Relaxed structures: amorphous SiO2/HfO2 with an oxide layer of 75% Na and 25% Be

Each slab has the added oxide between SiO2 below and HfO2 above. Learned potentials melted, quenched and relaxed it. DFT then relaxed only its middle, for up to 12 steps.

A slab (Be2Hf24Na6O101Si24), relaxed in r2SCAN:
157
Lattice="10.5 0 0 0 10.5 0 0 0 28" pbc="T T F"
O 7.792 6.409 5.409
O 9.318 0.576 5.522
O 5.131 6.697 5.517
O 0.735 9.336 5.546
O 4.4 3.028 5.599
O 6.5 4.325 5.561
O 9.634 3.344 5.692
O 7.236 1.981 5.847
O 1.735 3.892 5.784
O 2.828 7.731 5.806
O 10.344 5.91 5.9
Si 6.416 5.857 5.983
Si 8.843 1.992 6.182
Si 5.953 2.95 6.163
O 9.013 8.357 6.162
Si 0.259 4.372 6.303
Si 9.833 9.723 6.258
Si 9.035 6.769 6.364
Si 2.049 9.017 6.404
Si 3.193 3.701 6.512
O 2.794 10.474 6.511
Si 3.943 6.858 6.619
O 3.531 5.275 6.993
O 3.059 2.506 7.634
O 6.294 5.914 7.612
O 9.304 1.963 7.751
O 5.747 2.725 7.752
Si 2.815 0.906 7.864
O 0.318 4.396 7.93
O 8.743 6.346 7.937
O 4.352 7.884 7.855
O 1.593 8.544 7.886
O 9.842 10.011 7.858
Si 10.226 0.905 8.585
O 1.346 0.961 8.555
O 3.918 0.04 8.749
Si 7.461 5.685 8.714
O 7.516 4.09 9.031
Si 4.25 8.977 9.136
Si 6.21 3.117 9.232
O 1.488 6.366 9.224
Si 1.079 4.803 9.31
Si 1.592 7.959 9.401
O 2.359 3.921 9.831
O 6.414 1.689 10.004
O 5.04 3.986 9.955
O 7.118 6.543 10.039
O 3.066 8.32 10.033
O 9.798 0.596 10.157
O 5.392 9.583 10.169
O 10.354 4.606 10.328
O 0.478 8.685 10.295
Si 5.216 0.725 10.643
O 3.88 1.748 10.575
Si 3.668 3.383 10.678
O 8.38 8.833 10.767
Si 9.811 9.602 10.983
Si 7.844 7.361 11.292
Na 4.988 6.269 11.748
O 9.191 6.55 11.659
Si 10.275 5.383 11.751
Na 9.322 2.102 11.972
O 1.217 6.059 12.031
O 5.474 0.554 12.212
O 3.701 3.964 12.165
O 6.858 7.401 12.525
O 9.982 9.889 12.55
O 9.906 4.224 12.766
O 3.509 6.544 13.365
Si 1.91 6.516 13.45
Na 7.48 9.345 13.508
Si 5.571 1.006 13.77
O 7.122 1.507 13.885
O 1.191 7.888 13.905
O 4.445 2.059 14.216
O 9.627 2.073 14.213
Hf 3.521 4.107 14.208
Na 3.559 8.676 14.232
O 1.931 2.739 14.301
O 1.678 5.237 14.469
O 5.521 10.068 14.544
Hf 0.166 3.734 14.571
Hf 0.223 9.503 14.617
Na 7.083 6.235 14.662
O 1.859 10.475 14.793
Si 8.366 1.438 14.976
O 5.175 4.843 15.211
O 8.813 10.392 15.202
O 9.172 5.032 15.351
Hf 2.804 1.458 15.775
O 7.862 2.348 16.246
O 3.291 3.43 16.297
O 6.986 8.168 16.402
O 0.062 8.579 16.385
O 4.022 8.393 16.493
O 0.225 3.257 16.616
Hf 5.569 9.667 16.555
O 4.442 0.795 16.708
Hf 4.783 4.508 17.123
Hf 9.514 4.825 17.221
O 1.783 1.042 17.477
O 0.708 5.842 17.605
O 7.007 0.159 17.757
O 3.22 5.64 17.774
Be 1.904 4.896 17.956
O 5.657 6.175 18.003
Be 8.487 10.202 18.037
O 8.813 6.443 18.108
Hf 0.123 7.749 18.103
Hf 7.419 2.087 18.181
Hf 3.777 7.516 18.214
Hf 7.12 7.479 18.22
O 9.266 0.965 18.322
Hf 0.419 2.124 18.272
O 5.762 3.276 18.416
Na 3.671 0.888 18.724
O 8.921 3.507 18.691
O 1.986 8.418 18.703
O 5.42 8.759 18.716
O 8.891 8.873 18.715
O 1.745 3.641 18.81
O 0.222 2.248 20.405
O 3.72 2.249 20.405
O 7.221 2.25 20.407
O 0.222 7.5 20.397
O 3.723 7.501 20.397
O 7.224 7.501 20.399
O 0.223 4.775 20.595
O 3.719 4.775 20.592
O 7.221 4.777 20.595
O 0.222 10.027 20.595
O 3.727 10.028 20.594
O 7.225 10.029 20.591
Hf 1.97 3.658 20.887
Hf 5.47 3.661 20.884
Hf 8.971 3.66 20.886
Hf 1.974 8.912 20.878
Hf 5.475 8.912 20.878
Hf 8.973 8.912 20.881
Hf 0.223 0.995 21.989
Hf 3.725 0.996 21.988
Hf 7.224 0.996 21.988
Hf 0.224 6.248 21.982
Hf 3.721 6.248 21.98
Hf 7.222 6.249 21.982
O 1.97 2.288 22.363
O 5.468 2.293 22.361
O 8.974 2.291 22.361
O 1.973 5.098 22.412
O 5.47 5.103 22.407
O 8.971 5.101 22.41
O 1.971 7.541 22.35
O 5.473 7.544 22.352
O 8.975 7.542 22.354
O 1.975 10.346 22.408
O 5.477 10.349 22.41
O 8.971 10.347 22.413

A slab (Be2Hf24Na6O101Si24), relaxed in r2SCAN:
157
Lattice="10.5 0 0 0 10.5 0 0 0 28" pbc="T T F"
O 3.676 7.601 5.23
O 5.307 5.463 5.446
O 3.082 10.198 5.364
O 2.122 2.226 5.527
O 2.661 4.949 5.521
O 0.123 4.007 5.722
O 5.762 9.239 5.737
Si 3.829 6.07 5.827
Si 4.127 9.036 5.909
O 0.396 0.261 5.955
O 7.866 4.524 5.979
O 7.292 7.121 5.971
O 8.358 9.813 6.034
Si 1.979 0.696 6.103
O 8.884 2.026 6.08
Si 1.704 3.715 6.083
Si 6.698 5.622 6.326
Si 9.169 3.607 6.404
Si 7.172 8.71 6.403
Si 9.377 0.523 6.532
O 3.804 6.419 7.41
O 4.008 9.13 7.526
O 2.336 0.606 7.697
O 1.901 3.538 7.686
O 6.119 5.39 7.878
O 9.402 3.874 7.989
O 7.287 8.563 8.037
O 9.405 0.626 8.159
O 8.967 6.445 8.273
Si 3.455 10.267 8.521
Si 4.685 5.792 8.601
Si 9.754 5.168 8.894
O 0.86 5.498 8.947
Si 8.414 7.812 8.947
O 4.608 0.813 9.044
Si 2.008 4.367 9.066
O 9.643 8.821 9.23
O 3.584 4.782 9.269
Si 9.456 10.387 9.589
O 2.762 9.466 9.737
O 5.1 6.809 9.795
O 1.446 3.536 10.344
O 9.376 4.917 10.403
O 7.857 7.344 10.387
O 8.098 0.128 10.451
O 0.134 0.399 10.544
Si 4.495 1.271 10.609
O 5.893 9.24 10.561
O 3.631 2.558 10.791
Si 5.337 7.767 11.06
O 6.053 1.477 11.175
Si 3.023 9.364 11.326
Si 6.794 10.357 11.326
O 7.507 3.649 11.449
Si 2.237 2.919 11.591
O 3.942 0.165 11.655
O 3.861 8.045 11.744
Si 8.929 4.401 11.864
Si 7.943 7.209 12.018
Si 0.675 0.297 12.067
O 1.655 1.574 12.246
O 1.664 9.467 12.159
Si 6.515 2.798 12.335
O 6.288 7.264 12.279
O 8.451 5.802 12.614
O 8.803 8.4 12.618
O 5.164 3.552 12.663
O 9.914 3.599 12.756
O 2.607 3.884 12.808
O 6.685 10.165 12.884
O 10.207 0.244 13.306
O 7.165 2.135 13.602
Si 3.958 3.819 13.743
Be 7.215 0.662 13.95
Na 9.426 2.153 14.341
O 4.092 5.289 14.315
Na 2.496 6.939 14.404
Na 5.974 8.41 14.374
Hf 9.295 9.214 14.452
Na 2.509 0.665 14.898
O 3.922 2.651 14.859
O 8.094 0.189 15.017
O 0.557 8.287 14.993
Na 9.232 5.851 15.229
O 7.989 7.863 15.204
Be 4.771 5.749 15.585
O 4.608 7.261 15.735
O 9.451 4.033 16.605
O 5.303 4.681 16.616
O 2.247 1.738 16.843
O 2.599 9.56 16.847
O 9.555 9.622 16.804
O 6.05 1.98 16.884
Hf 4.093 2.881 16.941
O 2.399 4.233 16.883
O 9.584 1.679 16.993
Hf 0.683 8.327 17.003
O 5.911 9.336 17.057
Hf 7.907 8.251 17.175
Hf 7.873 2.781 17.291
O 9.676 7.139 17.328
Hf 0.665 3.016 17.4
O 2.164 7.016 17.41
Hf 4.083 8.202 17.385
O 7.071 6.683 17.93
Hf 5.958 0.335 18.43
O 4.194 1.422 18.434
Hf 9.536 0.293 18.507
Hf 2.436 0.367 18.471
Hf 5.865 5.327 18.511
Hf 2.564 5.393 18.512
Na 9.251 5.456 18.489
O 7.757 1.372 18.709
O 4.299 6.644 18.657
O 7.475 4.028 18.81
O 0.73 1.527 18.857
O 4.145 4.04 18.89
O 0.81 4.303 18.934
O 0.745 9.421 18.863
O 7.824 9.402 18.918
O 4.177 9.493 19.006
O 2.458 0.074 20.614
O 5.958 0.077 20.608
O 9.449 0.076 20.61
O 2.46 5.326 20.618
O 5.962 5.328 20.62
O 9.451 5.327 20.622
O 2.462 2.797 20.807
O 5.959 2.8 20.812
O 9.457 2.8 20.81
O 2.461 8.047 20.81
O 5.964 8.046 20.813
O 9.46 8.046 20.81
Hf 0.711 3.913 21.099
Hf 4.211 3.913 21.101
Hf 7.709 3.917 21.104
Hf 0.71 9.161 21.095
Hf 4.213 9.161 21.094
Hf 7.71 9.162 21.094
Hf 2.46 1.324 22.197
Hf 5.959 1.322 22.197
Hf 9.457 1.326 22.196
Hf 2.462 6.576 22.202
Hf 5.962 6.575 22.206
Hf 9.46 6.577 22.206
O 0.703 0.029 22.567
O 4.212 0.026 22.567
O 7.705 0.029 22.568
O 0.711 2.47 22.619
O 4.208 2.469 22.626
O 7.708 2.471 22.626
O 0.712 5.279 22.573
O 4.211 5.279 22.576
O 7.708 5.28 22.584
O 0.711 7.722 22.624
O 4.211 7.721 22.624
O 7.713 7.724 22.628

A slab (Be2Hf24Na6O101Si24), relaxed in r2SCAN:
157
Lattice="10.5 0 0 0 10.5 0 0 0 28" pbc="T T F"
O 2.317 4.683 5.171
O 10.159 4.002 5.333
O 4.77 3.497 5.364
O 4.715 6.122 5.442
O 7.372 3.883 5.723
Si 3.841 4.795 5.763
O 1.594 2.268 5.945
Si 1.159 3.825 5.959
O 6.919 7.622 5.975
O 6.469 1.469 6.197
Si 6.066 3.047 6.247
O 2.811 0.039 6.317
Si 8.874 3.632 6.285
O 8.157 9.908 6.318
Si 5.41 7.195 6.451
O 4.389 8.449 6.519
O 8.982 2.022 6.578
O 9.612 7.793 6.732
Si 7.846 0.887 6.874
Si 8.081 8.376 6.859
Si 2.26 1.358 7.093
Si 3.17 9.232 7.21
O 3.602 4.779 7.362
O 1.856 8.238 7.377
O 1.033 4.197 7.546
O 8.996 4.578 7.607
O 5.712 3.369 7.819
O 3.384 2.216 7.906
Si 0.318 7.854 7.852
O 5.585 6.609 7.966
O 1.217 0.791 8.196
Si 4.162 3.597 8.305
O 7.567 8.204 8.418
O 7.768 0.681 8.459
Si 10.361 4.846 8.46
O 0.245 6.421 8.626
O 3.718 9.927 8.587
O 10.392 9.069 8.829
Si 6.362 7.397 9.15
Si 0.61 10.455 9.459
Si 8.275 1.178 9.9
O 4.153 3.795 9.916
O 5.515 8.535 9.855
O 10.297 4.287 9.958
O 9.749 0.619 10.109
Si 4.123 9.361 10.052
O 8.285 2.736 10.287
O 7.15 6.568 10.286
Na 8.522 8.731 10.502
O 1.536 10.29 10.684
O 4.552 0.262 10.752
O 7.314 0.32 10.879
O 3.188 8.364 10.864
Si 9.288 3.737 11.099
Si 4.845 3.637 11.401
Si 5.881 0.725 11.54
O 5.804 2.332 11.502
O 5.743 4.916 11.709
O 8.39 4.874 11.809
Si 7.061 5.831 11.76
Na 2.732 1.085 11.915
O 10.165 3.048 12.254
Si 3.194 8.154 12.517
O 3.742 3.429 12.554
Na 10.415 9.955 12.702
O 4.649 7.584 12.811
O 1.975 7.154 12.896
O 5.832 10.432 12.897
O 7.125 6.821 13.001
O 2.897 9.618 13.228
O 1.088 1.219 13.506
Si 0.456 2.699 13.639
Be 5.923 7.665 13.552
O 8.331 9.947 13.902
O 1.694 3.718 13.961
Si 3.298 3.411 14.158
Si 6.779 10.152 14.202
O 3.554 1.902 14.739
Na 8.378 4.459 14.777
Hf 1.409 7.107 14.826
O 6.139 8.713 14.764
Hf 2.075 10.463 14.848
O 9.943 2.707 14.892
O 0.733 8.953 14.877
O 6.48 0.991 15.086
O 4.035 4.475 15.122
O 10.202 5.944 15.104
O 3.292 7.622 15.389
Na 8.797 0.886 15.596
Na 8.947 8.24 15.563
Be 0.34 2.397 16.162
O 3.569 10.291 16.155
O 0.677 0.856 16.387
Hf 4.929 1.393 16.403
Hf 4.666 8.48 16.465
O 6.175 3.164 16.762
O 0.944 3.603 16.839
O 5.773 6.576 16.828
O 1.282 6.767 16.863
Hf 4.819 4.687 17.001
Hf 10.238 5.398 17.067
O 5.809 10.204 17.145
O 8.687 4.123 17.215
O 8.891 9.696 17.425
O 3.741 2.76 17.486
O 8.851 6.796 17.597
Hf 0.064 0.043 18.183
O 3.337 5.226 18.219
O 3.802 8.133 18.183
O 8.761 1.47 18.38
Hf 7.504 3.112 18.412
Hf 7.124 6.743 18.393
Hf 2.107 3.428 18.454
Hf 2.252 7.078 18.526
Hf 7.295 10.377 18.467
O 6.19 1.584 18.928
O 6.299 4.92 18.859
O 0.849 5.15 18.933
O 0.897 8.761 18.867
O 1.012 1.698 18.954
O 6.527 8.534 18.955
O 2.192 3.354 20.581
O 7.443 3.351 20.584
O 7.44 6.85 20.583
O 2.188 6.861 20.579
O 7.446 10.345 20.585
O 2.194 10.352 20.577
O 4.919 3.352 20.778
O 10.167 3.354 20.773
O 4.915 6.852 20.775
O 10.164 6.854 20.773
O 4.92 10.352 20.778
O 10.168 10.353 20.772
Hf 0.785 1.603 21.062
Hf 6.035 1.601 21.071
Hf 0.781 5.106 21.064
Hf 6.032 5.104 21.069
Hf 0.784 8.604 21.061
Hf 6.033 8.602 21.068
Hf 3.447 3.351 22.165
Hf 8.699 3.351 22.166
Hf 3.444 6.853 22.163
Hf 8.697 6.852 22.165
Hf 8.702 10.349 22.164
Hf 3.447 10.351 22.163
O 2.156 1.604 22.534
O 7.408 1.604 22.54
O 2.152 5.107 22.534
O 7.406 5.104 22.539
O 2.155 8.608 22.535
O 7.406 8.601 22.541
O 4.596 1.601 22.591
O 9.848 1.601 22.586
O 4.593 5.102 22.591
O 9.846 5.103 22.588
O 4.595 8.6 22.591
O 9.848 8.602 22.588

A slab (Be2Hf24Na6O101Si24), relaxed in r2SCAN:
157
Lattice="10.5 0 0 0 10.5 0 0 0 28" pbc="T T F"
O 1.498 8.148 5.316
O 4.139 8.991 5.446
O 9.318 9.075 5.418
O 3.448 6.298 5.736
O 6.758 9.815 5.685
Si 2.994 7.885 5.919
Si 0.307 8.926 6.107
O 0.81 10.486 6.21
Si 8.231 9.89 6.344
Si 5.265 9.789 6.372
O 5.073 0.924 6.546
O 8.931 0.849 6.736
O 4.364 3.748 6.777
O 0.397 2.699 6.988
Si 3.603 5.219 6.997
Si 0.012 1.104 7.099
Si 4.455 2.186 7.383
O 2.082 4.79 7.427
O 2.825 8.132 7.527
O 10.45 8.149 7.526
O 2.952 1.601 7.582
O 5.263 8.869 7.749
O 8.076 9.159 7.777
Si 1.056 3.74 8.097
O 4.382 6.175 8.105
O 8.307 6.559 8.197
Si 4.171 7.804 8.385
Si 9.045 8.014 8.355
O 0.596 0.721 8.597
O 5.297 2.321 8.782
Si 2.056 1.378 8.915
O 6.665 4.502 8.898
O 10.365 4.466 8.904
Na 1.459 9.056 9.144
O 1.795 2.917 9.322
Si 7.486 5.814 9.413
Na 6.213 0.009 9.817
Si 6.211 3.205 9.787
O 4.2 8.059 9.949
O 9.074 8.509 9.888
O 2.835 0.42 9.972
O 7.421 2.159 10.094
O 6.476 6.893 10.061
O 1.023 7.458 10.385
Si 9.926 4.497 10.467
O 8.507 5.26 10.521
O 9.137 0.459 10.949
O 9.784 2.93 10.906
Si 5.097 7.055 10.927
O 5.402 3.416 11.123
O 4.323 5.701 11.126
Si 8.561 1.935 11.258
Si 8.95 9.375 11.279
O 0.496 5.079 11.466
Si 3.193 0.005 11.656
O 7.364 9.335 11.714
Si 1.09 8.115 11.793
O 4.874 10.228 11.789
O 2.389 9.116 11.87
Na 1.392 2.785 12.148
Si 4.779 4.504 12.199
O 10.18 8.919 12.194
O 5.369 7.783 12.329
O 2.738 1.15 12.58
Si 5.978 9.271 12.615
O 7.972 2.264 12.7
O 3.337 3.971 12.697
Si 0.248 5.637 13.016
O 1.275 7.016 13.051
O 5.799 4.989 13.273
O 9.303 6.003 13.4
O 1.016 4.448 13.805
Si 2.62 4.352 14.139
O 6.234 9.399 14.182
O 8.468 0.302 14.299
Si 8.175 1.869 14.319
Na 7.781 4.801 14.317
Be 2.348 7.148 14.274
Na 5.045 6.729 14.463
O 3.039 5.826 14.584
Na 3.427 0.815 14.728
O 9.373 2.762 14.921
O 2.794 8.409 14.909
Be 7.45 9.975 15.008
O 2.847 3.087 15.057
O 6.824 2.247 15.15
O 7.707 9.687 16.552
O 4.408 1.793 16.744
O 0.876 7.059 16.66
O 4.649 7.06 16.685
O 7.968 7.121 16.734
O 1.055 1.846 16.767
Hf 9.922 3.142 16.827
O 7.95 4.176 16.77
O 4.54 4.334 16.782
O 1.026 4.37 16.773
O 0.906 9.544 16.809
O 4.522 9.556 16.835
Hf 6.1 3.058 16.899
Hf 2.737 8.307 16.878
Hf 2.743 3.027 17.088
Hf 9.781 8.156 17.12
Hf 6.193 8.213 17.214
O 9.448 1.536 18.017
Hf 0.982 0.429 18.224
O 6.401 1.539 18.216
Hf 7.947 0.294 18.327
Hf 4.432 0.431 18.269
Hf 7.979 5.582 18.269
Hf 1.017 5.703 18.267
Hf 4.497 5.683 18.268
O 2.755 6.816 18.359
O 2.718 1.552 18.577
O 6.263 6.794 18.627
O 9.729 6.802 18.569
O 2.749 4.319 18.738
O 6.24 4.26 18.716
O 9.735 4.274 18.685
O 9.639 9.501 18.702
O 2.703 9.568 18.675
O 6.247 9.511 18.784
O 0.977 0.179 20.398
O 4.462 0.172 20.393
O 7.982 0.174 20.398
O 0.979 5.429 20.393
O 4.479 5.425 20.396
O 7.96 5.428 20.398
O 0.973 2.906 20.596
O 4.472 2.896 20.579
O 7.967 2.901 20.585
O 4.476 8.148 20.587
O 0.977 8.152 20.585
O 7.979 8.152 20.595
Hf 2.725 4.019 20.876
Hf 6.217 4.021 20.88
Hf 9.72 4.017 20.878
Hf 2.726 9.269 20.878
Hf 6.225 9.263 20.877
Hf 9.729 9.271 20.884
Hf 0.974 1.433 21.982
Hf 4.47 1.432 21.974
Hf 7.97 1.435 21.976
Hf 0.977 6.685 21.976
Hf 4.475 6.681 21.98
Hf 7.974 6.681 21.982
O 6.22 0.141 22.34
O 2.727 5.392 22.348
O 9.722 5.391 22.344
O 2.721 0.141 22.354
O 9.727 0.143 22.355
O 2.727 2.583 22.405
O 6.217 2.582 22.405
O 9.716 2.582 22.404
O 6.22 5.389 22.358
O 2.725 7.833 22.406
O 6.224 7.831 22.407
O 9.73 7.831 22.407

A slab (Be2Hf24Na6O101Si24), relaxed in r2SCAN:
157
Lattice="10.5 0 0 0 10.5 0 0 0 28" pbc="T T F"
O 9.98 6.447 5.162
O 8.835 9.25 5.183
O 1.002 4.284 5.508
O 8.344 1.584 5.589
Si 9.176 7.733 5.8
O 3.7 4.014 5.925
O 8.813 4.104 5.903
O 4.013 0.08 5.963
O 2.123 1.965 6.029
Si 10.143 5.045 6.002
O 7.734 7.048 5.992
O 5.351 8.254 5.956
Si 8.335 0.041 6.111
O 6.27 3.27 6.174
Si 2.203 3.553 6.334
Si 7.845 2.907 6.425
O 1.362 9.98 6.387
O 5.545 5.747 6.544
O 6.756 10.362 6.451
Si 2.582 0.539 6.616
Si 5.262 9.753 6.58
Si 5.084 4.227 6.742
Si 6.294 7.138 6.673
O 10.095 8.07 7.097
O 9.394 0.018 7.367
Si 0.196 9.522 7.452
O 10.331 5.324 7.605
O 1.98 3.914 7.922
O 7.871 2.614 8.04
O 2.798 0.661 8.215
O 6.611 7.559 8.221
O 4.989 9.603 8.167
O 4.756 4.007 8.311
Si 0.583 4.335 8.651
O 10.26 2.956 8.824
O 0.914 9.46 8.901
Si 6.108 8.829 9.085
Si 8.807 2.511 9.319
O 7.554 9.472 9.353
Na 1.37 7.398 9.527
Si 2.154 10.451 9.574
Si 5.034 4.24 9.92
O 8.903 1.067 9.986
O 0.646 5.209 9.968
O 3.039 9.245 10.197
O 8.253 3.686 10.286
O 5.927 5.463 10.255
Na 7.729 6.661 10.386
O 5.546 2.796 10.544
O 5.461 8.367 10.497
Si 7.994 10.391 10.644
O 3.531 4.307 10.651
O 1.825 0.941 10.846
O 3.207 6.862 10.911
O 6.516 0.467 11.013
Si 3.963 8.284 11.131
O 0.04 7.308 11.373
Si 0.266 5.769 11.487
Si 5.544 1.594 11.579
Si 3.09 5.427 11.7
O 4.158 0.811 11.777
Si 8.43 3.813 11.869
O 8.503 9.563 11.867
O 9.493 4.992 12.128
O 8.9 2.308 12.329
O 1.576 5.229 12.258
Si 2.661 1.058 12.366
O 7.123 4.235 12.725
O 4.097 8.559 12.708
Na 10.407 9.082 12.81
Na 6.436 9.337 12.867
O 6.093 1.879 13.093
O 3.855 5.479 13.125
O 2.15 10.278 13.234
O 2.816 2.42 13.3
Be 2.814 8.915 13.58
Si 9.318 2.083 13.88
Si 6.617 3.205 13.882
O 0.108 3.008 14.072
Be 3.522 6.634 14.178
O 2.399 7.695 14.458
O 9.364 0.697 14.674
O 8.022 2.826 14.677
Hf 3.426 3.889 14.658
O 5.415 3.676 14.79
O 1.744 5.106 15.192
O 8.995 5.892 15.347
Hf 10.357 4.479 15.381
O 4.128 6.016 15.45
O 3.313 3.029 16.487
Hf 1.928 6.824 16.486
Hf 8.585 1.174 16.565
O 10.048 2.977 16.708
O 0.153 7.984 16.808
O 7.424 10.117 16.84
Na 5.13 1.39 16.86
Na 1.407 1.552 16.867
O 3.499 8.117 16.878
O 7.067 2.386 17.019
O 6.892 7.397 17.005
Hf 8.914 6.73 17.141
Hf 4.972 6.611 17.175
O 0.285 5.487 17.297
O 9.884 0.379 17.77
O 3.036 5.699 17.823
O 5.455 4.868 17.895
O 1.927 10.364 18.136
O 8.442 5.116 18.253
O 5.158 10.22 18.313
Hf 3.52 3.833 18.361
Hf 6.795 9.033 18.356
Hf 6.932 3.626 18.483
Hf 10.261 3.893 18.511
Hf 0.219 9.239 18.451
Hf 3.45 9.238 18.547
O 1.648 3.058 18.845
O 8.774 8.152 18.819
O 8.738 2.649 19.035
O 5.12 2.656 18.997
O 5.167 7.737 18.956
O 1.753 7.914 19.002
O 3.445 3.864 20.602
O 6.949 3.868 20.604
O 10.446 3.865 20.599
O 3.46 9.118 20.61
O 6.956 9.119 20.614
O 10.451 9.114 20.611
O 3.451 1.342 20.799
O 6.952 1.345 20.806
O 10.451 1.34 20.793
O 3.451 6.594 20.797
O 6.951 6.595 20.804
O 10.451 6.594 20.797
Hf 1.7 2.459 21.084
Hf 5.2 2.46 21.09
Hf 8.702 2.46 21.087
Hf 1.702 7.71 21.092
Hf 5.203 7.711 21.096
Hf 8.703 7.713 21.097
Hf 3.447 5.124 22.183
Hf 6.95 5.125 22.188
Hf 10.449 5.123 22.182
Hf 3.453 10.376 22.191
Hf 6.953 10.377 22.195
Hf 10.453 10.378 22.189
O 1.699 1.027 22.615
O 5.199 1.027 22.619
O 8.706 1.028 22.616
O 1.698 3.834 22.552
O 5.198 3.834 22.557
O 8.7 3.836 22.556
O 1.7 6.274 22.613
O 5.197 6.274 22.619
O 8.702 6.275 22.617
O 1.705 9.085 22.561
O 5.203 9.087 22.566
O 8.703 9.086 22.569

A slab (Be2Hf24Na6O101Si24), relaxed in r2SCAN:
157
Lattice="10.5 0 0 0 10.5 0 0 0 28" pbc="T T F"
O 6.786 10.088 5.239
O 9.535 0.22 5.444
O 4.285 0.281 5.432
O 1.712 0.873 5.367
O 4.627 8.132 5.498
O 4.343 5.45 5.745
O 7.779 2.079 5.798
O 3.583 2.873 5.791
O 2.183 6.984 5.813
Si 5.308 9.598 5.849
Si 8.001 0.454 5.976
Si 3.167 1.306 5.999
O 9.868 6.897 6.123
Si 0.483 0.132 6.178
Si 3.774 6.914 6.21
O 8.024 4.979 6.39
O 0.832 9.074 6.452
Si 4.42 4.039 6.573
Si 0.841 7.464 6.601
Si 7.532 3.424 6.722
O 5.934 3.531 6.78
Si 8.569 6.41 7.012
O 7.524 7.674 7.254
O 5.565 9.463 7.446
O 7.997 10.326 7.506
O 0.487 0.898 7.625
O 3.092 1.121 7.605
O 3.866 6.94 7.854
Si 7.041 9.083 8.008
O 8.294 2.97 8.073
O 3.903 4.361 8.088
O 1.005 6.893 8.125
O 9.058 6.115 8.523
Si 1.804 0.98 8.57
Si 3.947 5.738 8.961
Si 0.017 6.175 9.207
O 2.11 10.09 9.336
O 1.83 2.178 9.613
Si 7.821 2.792 9.599
O 6.923 9.282 9.626
Na 4.719 2.687 9.654
O 0.328 4.636 9.7
O 6.898 4.067 9.803
O 6.877 1.462 9.882
O 5.266 5.773 9.873
O 2.767 6.034 10.057
O 4.615 0.019 10.252
Si 6.242 0.018 10.485
O 10.377 7.124 10.493
Si 3.081 10.015 10.645
O 9.056 2.85 10.661
Si 6.409 5.185 10.921
Si 10.332 3.84 11.044
O 2.982 8.506 11.115
Si 2.229 2.2 11.237
O 7.401 6.348 11.351
Si 2.896 6.926 11.448
O 3.526 3.031 11.463
O 2.422 0.609 11.672
O 0.854 2.862 11.821
Si 10.431 6.59 12.031
O 6.564 0.073 12.051
O 9.956 5.012 12.105
O 6.194 4.174 12.192
O 4.236 6.539 12.22
O 1.537 6.671 12.348
Na 7.566 2.078 12.436
Be 7.826 7.335 12.432
O 9.368 7.416 12.916
Na 3.841 4.243 13.228
O 6.814 8.093 13.3
Be 6.744 4.373 13.628
O 4.291 9.391 13.629
Hf 5.036 7.066 14.021
Hf 6.249 9.956 14.005
O 7.834 3.434 14.27
O 6.121 5.489 14.429
O 8.061 0.771 14.464
Na 10.191 9.076 14.518
O 3.311 6.153 14.6
O 2.011 1.528 14.742
Na 8.931 5.867 14.948
O 1.6 4.192 15.014
Hf 3.183 10.399 15.022
O 5.302 0.857 15.101
Si 8.432 2.201 15.171
O 0.626 6.678 15.29
O 10.052 2.471 15.438
Si 1.972 5.75 15.382
O 5.574 8.349 15.541
Si 1.21 2.678 15.588
O 1.845 9.144 15.823
Na 6.235 4.482 16.563
O 7.683 2.331 16.667
O 7.697 6.532 16.836
O 3.892 0.008 16.85
O 2.392 6.165 16.929
O 1.705 2.676 17.111
Hf 0.887 7.741 17.107
Hf 5.685 1.118 17.184
O 6.975 9.857 17.241
O 4.742 2.884 17.273
Hf 6.173 7.81 17.347
O 9.748 8.819 17.342
O 5.178 6.022 17.691
O 10.421 6.186 18.032
O 9.759 0.993 18.386
Hf 3.172 2.627 18.497
Hf 8.557 9.884 18.492
Hf 8.592 2.501 18.574
Hf 8.612 6.241 18.554
Hf 3.511 6.346 18.585
O 4.619 8.268 18.609
Hf 3.358 9.884 18.67
O 4.674 0.916 18.932
O 7.838 4.432 18.947
O 2.056 8.075 18.862
O 2.108 0.938 19.137
O 7.272 1.164 19.051
O 2.68 4.513 19.104
O 7.561 8 19.068
O 3.4 2.766 20.726
O 8.651 2.762 20.723
O 3.4 6.265 20.725
O 8.649 6.261 20.723
O 3.4 9.763 20.725
O 8.649 9.761 20.724
O 0.872 2.762 20.922
O 6.122 2.761 20.92
O 0.872 6.264 20.92
O 6.121 6.262 20.918
O 0.872 9.764 20.921
O 6.121 9.762 20.919
Hf 1.984 1.013 21.209
Hf 7.234 1.012 21.205
Hf 1.985 4.515 21.209
Hf 7.235 4.512 21.205
Hf 1.986 8.014 21.208
Hf 7.234 8.013 21.206
Hf 4.649 2.762 22.31
Hf 9.897 2.761 22.309
Hf 4.648 6.261 22.309
Hf 9.897 6.261 22.309
Hf 4.648 9.761 22.31
Hf 9.898 9.761 22.31
O 0.543 1.011 22.733
O 3.351 1.015 22.683
O 5.793 1.012 22.732
O 8.6 1.015 22.681
O 0.541 4.512 22.731
O 3.351 4.519 22.685
O 5.793 4.511 22.731
O 8.601 4.514 22.682
O 0.543 8.012 22.733
O 3.351 8.015 22.684
O 5.794 8.011 22.729
O 8.6 8.013 22.681
